Relaxed structures: C2/c Li3TaO4(001) on P63/mmc MoTe2(0001)

3 cells of Li3TaO4(001) on 10 of MoTe2(0001), with [1-10] along [1-100]; the film is strained by +2.9% and −1.0% in the plane and −0.5% along its normal. The learned potential PET-MAD placed the film on the substrate, for up to three pairs of terminations. DFT then relaxed up to 6 Å on each side of the interface, with the rest of the substrate held and the rest of the film rigid, and the same atoms of each slab alone.

The strained slab of C2/c Li3TaO4(001) alone (90 Li, 120 O and 30 Ta atoms), relaxed in r2SCAN+rVV10:
240
Lattice="0 6.1415 0 -17.7291 0 0 0 0 33.6" pbc="T T F"
O -16.336 0.052 7.195
O -10.426 0.051 7.194
O -4.516 0.053 7.199
O -13.609 3.88 7.212
O -7.698 3.876 7.217
O -1.788 3.876 7.219
Li -11.854 4.799 7.301
Li -5.947 4.804 7.308
Li -0.037 4.803 7.306
Li -14.608 2.229 7.548
Li -17.683 1.396 7.552
Li -11.773 1.393 7.552
Li -5.864 1.397 7.552
Li -8.698 2.226 7.552
Li -2.79 2.225 7.552
O -13.534 0.517 7.693
O -7.624 0.513 7.694
O -1.713 0.513 7.694
Ta -14.78 5.264 7.726
Ta -8.871 5.262 7.727
Ta -2.961 5.263 7.729
O -16.229 3.519 7.755
O -10.32 3.518 7.755
O -4.41 3.52 7.755
O -11.839 1.968 9.598
O -5.93 1.969 9.598
O -0.019 1.969 9.597
Ta -16.564 3.411 9.632
Ta -10.655 3.411 9.632
Ta -4.745 3.412 9.633
O -14.961 5.013 9.615
O -9.053 5.013 9.615
O -3.142 5.013 9.616
Li -13.178 0.511 9.678
Li -7.266 0.509 9.678
Li -1.355 0.508 9.679
Li -13.424 3.575 9.716
Li -7.514 3.574 9.714
Li -1.604 3.572 9.711
O -14.906 2.118 9.783
O -8.997 2.118 9.783
O -3.088 2.118 9.783
O -11.87 4.865 9.758
O -5.96 4.866 9.758
O -0.05 4.865 9.757
Li -16.499 0.312 9.896
Li -10.591 0.311 9.897
Li -4.68 0.313 9.895
O -16.245 3.381 11.645
O -10.336 3.38 11.645
O -4.426 3.381 11.645
O -13.444 0.548 11.681
O -7.534 0.547 11.681
O -1.624 0.547 11.681
Li -12.162 5.024 11.736
Li -6.252 5.024 11.736
Li -0.342 5.022 11.736
Li -14.805 5.054 11.677
Li -8.895 5.054 11.677
Li -2.985 5.054 11.676
O -16.26 0.543 11.835
O -10.351 0.543 11.835
O -4.441 0.543 11.835
Ta -14.661 1.994 11.752
Ta -8.751 1.994 11.752
Ta -2.841 1.994 11.752
O -13.438 3.428 11.819
O -7.529 3.428 11.819
O -1.619 3.428 11.819
Li -11.877 1.965 11.858
Li -5.968 1.966 11.859
Li -0.058 1.965 11.858
O -14.965 1.871 13.706
O -9.055 1.871 13.706
O -3.146 1.871 13.706
Li -16.34 3.515 13.696
Li -10.43 3.515 13.696
Li -4.52 3.515 13.696
O -11.854 5.133 13.748
O -5.944 5.133 13.748
O -0.034 5.133 13.748
Ta -16.343 0.239 13.797
Ta -10.434 0.239 13.797
Ta -4.524 0.239 13.797
Li -13.393 3.802 13.789
Li -7.484 3.802 13.789
Li -1.574 3.802 13.789
O -14.94 5.128 13.842
O -9.03 5.128 13.842
O -3.12 5.128 13.842
Li -13.382 0.355 13.884
Li -7.472 0.355 13.884
Li -1.562 0.355 13.884
O -11.838 1.852 13.887
O -5.928 1.852 13.887
O -0.018 1.852 13.887
O -16.421 0.559 15.75
O -10.511 0.559 15.75
O -4.601 0.559 15.75
Li -14.875 2.056 15.751
Li -8.965 2.056 15.751
Li -3.056 2.056 15.751
Ta -11.911 2.173 15.84
Ta -6.001 2.173 15.84
Ta -0.091 2.173 15.84
O -13.314 3.426 15.795
O -7.405 3.426 15.795
O -1.495 3.426 15.795
Li -14.859 4.749 15.848
Li -8.95 4.749 15.848
Li -3.04 4.749 15.848
O -13.291 0.54 15.932
O -7.382 0.54 15.932
O -1.472 0.54 15.932
O -16.4 3.422 15.889
O -10.49 3.422 15.889
O -4.581 3.422 15.889
Li -11.912 5.041 15.941
Li -6.003 5.041 15.941
Li -0.093 5.041 15.941
Li -16.376 0.436 17.787
Li -10.466 0.436 17.787
Li -4.556 0.436 17.787
O -11.987 1.855 17.802
O -6.077 1.855 17.802
O -0.167 1.855 17.802
O -14.809 5.128 17.821
O -8.899 5.128 17.821
O -2.99 5.128 17.821
Ta -13.599 0.435 17.887
Ta -7.689 0.435 17.887
Ta -1.779 0.435 17.887
Li -16.079 3.498 17.886
Li -10.169 3.498 17.886
Li -4.26 3.498 17.886
O -14.808 1.873 17.953
O -8.898 1.873 17.953
O -2.989 1.873 17.953
Li -13.469 3.521 17.978
Li -7.559 3.521 17.978
Li -1.65 3.521 17.978
O -12.008 5.147 17.972
O -6.098 5.147 17.972
O -0.188 5.147 17.972
Li -11.823 1.962 19.847
Li -5.913 1.962 19.847
Li -0.003 1.962 19.847
O -13.289 0.339 19.851
O -7.379 0.339 19.851
O -1.469 0.339 19.851
Li -15.125 1.987 19.937
Li -9.215 1.987 19.937
Li -3.306 1.987 19.937
O -16.402 3.61 19.87
O -10.492 3.61 19.87
O -4.582 3.61 19.87
Ta -17.611 5.049 19.934
Ta -11.702 5.049 19.934
Ta -5.792 5.049 19.934
O -16.399 0.355 20.001
O -10.49 0.355 20.001
O -4.58 0.355 20.001
O -13.313 3.632 20.02
O -7.403 3.632 20.02
O -1.493 3.632 20.02
Li -14.836 5.046 20.036
Li -8.926 5.046 20.036
Li -3.016 5.046 20.036
Li -13.372 0.459 21.871
Li -7.463 0.459 21.871
Li -1.553 0.459 21.871
O -14.804 2.061 21.919
O -8.894 2.061 21.919
O -2.984 2.061 21.919
O -12.004 4.943 21.884
O -6.095 4.943 21.884
O -0.185 4.943 21.884
Li -16.327 0.744 21.984
Li -10.418 0.744 21.984
Li -4.508 0.744 21.984
O -11.986 2.059 22.026
O -6.076 2.059 22.026
O -0.167 2.059 22.026
Ta -13.4 3.316 21.979
Ta -7.49 3.316 21.979
Ta -1.581 3.316 21.979
Li -16.341 3.434 22.039
Li -10.432 3.434 22.039
Li -4.522 3.434 22.039
O -14.785 4.918 22.068
O -8.875 4.918 22.068
O -2.966 4.918 22.068
O -13.485 3.619 23.934
O -7.575 3.619 23.934
O -1.665 3.619 23.934
Li -11.863 5.149 23.864
Li -5.953 5.149 23.864
Li -0.043 5.149 23.864
O -16.232 0.378 23.972
O -10.323 0.378 23.972
O -4.413 0.378 23.972
Li -11.917 1.642 24.018
Li -6.008 1.642 24.018
Li -0.098 1.642 24.018
Ta -14.808 5.267 24.048
Ta -8.898 5.267 24.048
Ta -2.988 5.267 24.048
O -13.395 0.357 24.082
O -7.486 0.357 24.082
O -1.576 0.357 24.082
O -16.334 3.637 24.068
O -10.424 3.637 24.068
O -4.514 3.637 24.068
Li -14.813 1.963 24.164
Li -8.903 1.963 24.164
Li -2.993 1.963 24.164
Ta -16.55 3.415 25.938
Ta -10.641 3.415 25.938
Ta -4.731 3.415 25.938
O -14.915 4.952 25.942
O -9.006 4.952 25.942
O -3.096 4.952 25.942
O -11.93 2.048 25.996
O -6.02 2.048 25.996
O -0.111 2.048 25.996
Li -12.991 0.306 26.142
Li -7.082 0.306 26.142
Li -1.172 0.306 26.142
Li -13.523 3.387 26.121
Li -7.613 3.387 26.121
Li -1.704 3.387 26.121
Li -16.271 0.464 26.185
Li -10.361 0.464 26.185
Li -4.452 0.464 26.185
O -15.103 2.235 26.313
O -9.193 2.235 26.313
O -3.283 2.235 26.313
O -17.629 4.921 26.403
O -11.72 4.921 26.403
O -5.81 4.921 26.403
